Relaxed structures: R-3m NiCl2(0001) on P63mc BeO(10-10)

7 cells of NiCl2(0001) on 6 of BeO(10-10), with [41-50] along [0001]; the film is strained by +2.2% and −4.2% in the plane and +1.1% along its normal. The learned potential PET-MAD placed the film on the substrate, for up to three pairs of terminations. DFT then relaxed up to 6 Å on each side of the interface, with the rest of the substrate held and the rest of the film rigid, and the same atoms of each slab alone.

The interface (84 Be, 56 Cl, 28 Ni and 84 O atoms), relaxed in r2SCAN+rVV10:
252
Lattice="0 8.7324 0 -8.0661 -4.3662 0 0 0 51.2" pbc="T T F"
O -5.379 -1.623 6.818
O -5.379 2.743 6.818
O -2.69 2.743 6.818
O -0.001 2.743 6.818
O -2.69 7.109 6.818
O -0.001 7.109 6.818
Be -5.379 -0.14 7.041
Be -2.69 -0.14 7.041
Be -5.379 4.226 7.041
Be -2.69 4.226 7.041
Be -0.002 4.226 7.041
Be -0.002 8.592 7.041
Be -6.723 -2.169 7.452
Be -4.034 -2.169 7.452
O -6.724 0.538 7.518
O -4.035 0.538 7.518
O -1.346 0.538 7.518
Be -6.723 2.197 7.452
Be -4.034 2.197 7.452
Be -1.345 2.197 7.452
O -6.724 4.905 7.518
O -4.035 4.905 7.518
O -1.346 4.905 7.518
Be -1.345 6.563 7.452
O -6.723 -1.644 9.11
O -4.034 -1.644 9.11
Be -6.722 -0.015 9.141
Be -4.033 -0.015 9.141
Be -1.344 -0.015 9.141
O -6.723 2.722 9.11
O -4.034 2.722 9.11
O -1.345 2.722 9.11
Be -6.722 4.351 9.141
Be -4.033 4.351 9.141
Be -1.344 4.351 9.141
O -1.345 7.088 9.11
Be -5.378 -2.173 9.862
O -5.377 0.537 9.869
O -2.689 0.537 9.869
O 0 0.537 9.869
Be -5.378 2.193 9.862
Be -2.689 2.193 9.862
Be -0.001 2.193 9.862
O -5.377 4.903 9.869
O -2.689 4.903 9.869
O 0 4.903 9.869
Be -2.689 6.559 9.862
Be -0.001 6.559 9.862
O -5.377 -1.65 11.423
Be -5.377 0 11.423
Be -2.689 0 11.423
Be 0 0 11.423
O -5.377 2.716 11.423
O -2.689 2.716 11.423
O 0 2.716 11.423
Be -5.377 4.366 11.423
Be -2.689 4.366 11.423
Be 0 4.366 11.423
O -2.689 7.082 11.423
O 0 7.082 11.423
Be -6.722 -2.183 12.199
Be -4.033 -2.183 12.199
O -6.722 0.533 12.199
O -4.033 0.533 12.199
O -1.344 0.533 12.199
Be -6.722 2.183 12.199
Be -4.033 2.183 12.199
Be -1.344 2.183 12.199
O -6.722 4.899 12.199
O -4.033 4.899 12.199
O -1.344 4.899 12.199
Be -1.344 6.549 12.199
O -6.722 -1.65 13.752
O -4.033 -1.65 13.752
Be -6.722 0 13.752
Be -4.033 0 13.752
Be -1.344 0 13.752
O -6.722 2.716 13.752
O -4.033 2.716 13.752
O -1.344 2.716 13.752
Be -6.722 4.366 13.752
Be -4.033 4.366 13.752
Be -1.344 4.366 13.752
O -1.344 7.082 13.752
Be -5.377 -2.183 14.528
O -5.377 0.533 14.528
O -2.689 0.533 14.528
O 0 0.533 14.528
Be -5.377 2.183 14.528
Be -2.689 2.183 14.528
Be 0 2.183 14.528
O -5.377 4.899 14.528
O -2.689 4.899 14.528
O 0 4.899 14.528
Be -2.689 6.549 14.528
Be 0 6.549 14.528
O -5.377 -1.65 16.08
Be -5.377 0 16.08
Be -2.689 0 16.08
Be 0 0 16.08
O -5.377 2.716 16.08
O -2.689 2.716 16.08
O 0 2.716 16.08
Be -5.377 4.366 16.08
Be -2.689 4.366 16.08
Be 0 4.366 16.08
O -2.689 7.082 16.08
O 0 7.082 16.08
Be -6.722 -2.183 16.856
Be -4.033 -2.183 16.856
O -6.722 0.533 16.856
O -4.033 0.533 16.856
O -1.344 0.533 16.856
Be -6.722 2.183 16.856
Be -4.033 2.183 16.856
Be -1.344 2.183 16.856
O -6.722 4.899 16.856
O -4.033 4.899 16.856
O -1.344 4.899 16.856
Be -1.344 6.549 16.856
O -6.72 -1.648 18.415
O -4.033 -1.648 18.416
Be -6.721 0.012 18.422
Be -4.034 0.011 18.42
Be -1.344 0.011 18.419
O -6.721 2.718 18.417
O -4.035 2.718 18.416
O -1.345 2.718 18.415
Be -6.72 4.376 18.421
Be -4.033 4.377 18.423
Be -1.345 4.378 18.423
O -1.344 7.084 18.416
Be -5.376 -2.199 19.147
Be -8.064 2.167 19.148
Be -2.691 2.168 19.146
Be 0.001 2.168 19.142
Be -2.688 6.534 19.147
O -8.065 -3.83 19.166
O -5.377 0.537 19.173
O -2.69 0.537 19.167
Be -5.378 2.167 19.152
O -5.376 4.903 19.174
O -2.689 4.905 19.175
O 0 4.904 19.173
O -5.376 -1.65 20.777
O -8.065 -1.648 20.766
Be -8.063 0.01 20.837
Be -5.375 0.012 20.837
Be -2.69 0.014 20.827
Be -0.001 0.011 20.826
O -5.379 2.717 20.784
O -2.69 2.721 20.772
Be -5.379 4.377 20.841
Be -2.689 4.378 20.842
O -2.688 7.082 20.777
O 0 7.081 20.778
Be -1.344 2.049 21.247
Be -6.724 -2.322 21.254
Be -6.723 2.041 21.278
Be -4.031 2.049 21.273
Be -4.032 6.409 21.263
Be -1.344 6.406 21.26
O -1.345 0.566 21.441
O -6.719 0.553 21.468
O -4.029 0.563 21.461
O -6.728 4.926 21.458
O -4.034 4.925 21.476
O -1.341 4.922 21.468
Cl -4.703 -0.402 24.421
Cl -7.007 2.124 24.404
Cl -3.549 2.726 24.384
Cl -0.089 3.341 24.391
Cl -5.841 5.239 24.449
Cl -2.4 5.871 24.429
Cl -1.238 0.228 24.454
Ni -6.609 0.215 25.732
Ni -3.154 0.839 25.748
Ni -2 3.963 25.73
Ni -7.76 -2.898 25.767
Ni -4.308 -2.268 25.782
Ni -5.458 3.345 25.755
Ni -0.853 7.088 25.78
Cl -6.226 -1.655 27.102
Cl -2.763 -1.035 27.113
Cl -5.069 1.451 27.073
Cl -1.616 2.086 27.082
Cl -7.36 3.945 27.106
Cl -3.9 4.559 27.088
Cl -0.451 5.183 27.075
Cl -7.788 -2.857 30.179
Cl -4.331 -2.233 30.179
Cl -6.636 0.262 30.179
Cl -3.179 0.886 30.179
Cl -5.484 3.381 30.179
Cl -2.027 4.005 30.179
Cl -0.875 7.123 30.179
Ni -6.252 -1.609 31.513
Ni -2.795 -0.985 31.513
Ni -5.1 1.51 31.513
Ni -1.643 2.133 31.513
Ni -7.404 4.005 31.513
Ni -3.947 4.628 31.513
Ni -0.49 5.252 31.513
Cl -4.715 -0.362 32.846
Cl -1.259 0.262 32.846
Cl -7.02 2.133 32.846
Cl -3.563 2.757 32.846
Cl -0.106 3.381 32.846
Cl -5.868 5.252 32.846
Cl -2.411 5.876 32.846
Cl -6.252 -1.609 35.942
Cl -2.795 -0.985 35.942
Cl -5.1 1.51 35.942
Cl -1.643 2.133 35.942
Cl -7.404 4.005 35.942
Cl -3.947 4.628 35.942
Cl -0.49 5.252 35.942
Ni -4.715 -0.362 37.276
Ni -1.259 0.262 37.276
Ni -7.02 2.133 37.276
Ni -3.563 2.757 37.276
Ni -0.106 3.381 37.276
Ni -5.868 5.252 37.276
Ni -2.411 5.876 37.276
Cl -7.788 -2.857 38.609
Cl -4.331 -2.233 38.609
Cl -6.636 0.262 38.609
Cl -3.179 0.886 38.609
Cl -5.484 3.381 38.609
Cl -2.027 4.005 38.609
Cl -0.875 7.123 38.609
Cl -4.715 -0.362 41.705
Cl -1.259 0.262 41.705
Cl -7.02 2.133 41.705
Cl -3.563 2.757 41.705
Cl -0.106 3.381 41.705
Cl -5.868 5.252 41.705
Cl -2.411 5.876 41.705
Ni -7.788 -2.857 43.039
Ni -4.331 -2.233 43.039
Ni -6.636 0.262 43.039
Ni -3.179 0.886 43.039
Ni -5.484 3.381 43.039
Ni -2.027 4.005 43.039
Ni -0.875 7.123 43.039
Cl -6.252 -1.609 44.372
Cl -2.795 -0.985 44.372
Cl -5.1 1.51 44.372
Cl -1.643 2.133 44.372
Cl -7.404 4.005 44.372
Cl -3.947 4.628 44.372
Cl -0.49 5.252 44.372

The strained slab of R-3m NiCl2(0001) alone (56 Cl and 28 Ni atoms), relaxed in r2SCAN+rVV10:
84
Lattice="0 8.7324 0 -8.0661 -4.3662 0 0 0 33.6" pbc="T T F"
Cl -4.697 -0.389 6.819
Cl -1.24 0.235 6.819
Cl -7.001 2.106 6.818
Cl -3.544 2.729 6.819
Cl -0.087 3.353 6.819
Cl -5.849 5.225 6.818
Cl -2.392 5.848 6.82
Ni -7.763 -2.896 8.156
Ni -4.307 -2.272 8.156
Ni -6.612 0.224 8.155
Ni -3.154 0.846 8.156
Ni -5.459 3.342 8.156
Ni -2.001 3.965 8.156
Ni -0.849 7.085 8.156
Cl -6.221 -1.66 9.491
Cl -2.763 -1.038 9.491
Cl -5.068 1.458 9.491
Cl -1.611 2.081 9.491
Cl -7.372 3.953 9.492
Cl -3.916 4.577 9.491
Cl -0.459 5.201 9.492
Cl -7.764 -2.895 12.585
Cl -4.307 -2.271 12.585
Cl -6.612 0.224 12.585
Cl -3.155 0.848 12.585
Cl -5.459 3.343 12.585
Cl -2.003 3.967 12.585
Cl -0.85 7.085 12.585
Ni -6.228 -1.647 13.918
Ni -2.771 -1.023 13.918
Ni -5.075 1.472 13.918
Ni -1.619 2.095 13.918
Ni -7.38 3.967 13.918
Ni -3.923 4.59 13.918
Ni -0.466 5.214 13.918
Cl -4.691 -0.4 15.252
Cl -1.234 0.224 15.252
Cl -6.996 2.095 15.252
Cl -3.539 2.719 15.252
Cl -0.082 3.343 15.252
Cl -5.843 5.214 15.252
Cl -2.387 5.838 15.252
Cl -6.228 -1.647 18.348
Cl -2.771 -1.023 18.348
Cl -5.075 1.472 18.348
Cl -1.619 2.095 18.348
Cl -7.38 3.967 18.348
Cl -3.923 4.59 18.348
Cl -0.466 5.214 18.348
Ni -4.691 -0.4 19.681
Ni -1.234 0.224 19.681
Ni -6.996 2.095 19.681
Ni -3.539 2.719 19.681
Ni -0.082 3.343 19.681
Ni -5.843 5.214 19.681
Ni -2.387 5.838 19.681
Cl -7.764 -2.895 21.015
Cl -4.307 -2.271 21.015
Cl -6.612 0.224 21.015
Cl -3.155 0.848 21.015
Cl -5.459 3.343 21.015
Cl -2.003 3.967 21.015
Cl -0.85 7.085 21.015
Cl -4.691 -0.4 24.111
Cl -1.234 0.224 24.111
Cl -6.996 2.095 24.111
Cl -3.539 2.719 24.111
Cl -0.082 3.343 24.111
Cl -5.843 5.214 24.111
Cl -2.387 5.838 24.111
Ni -7.764 -2.895 25.444
Ni -4.307 -2.271 25.444
Ni -6.612 0.224 25.444
Ni -3.155 0.848 25.444
Ni -5.459 3.343 25.444
Ni -2.003 3.967 25.444
Ni -0.85 7.085 25.444
Cl -6.228 -1.647 26.778
Cl -2.771 -1.023 26.778
Cl -5.075 1.472 26.778
Cl -1.619 2.095 26.778
Cl -7.38 3.967 26.778
Cl -3.923 4.59 26.778
Cl -0.466 5.214 26.778
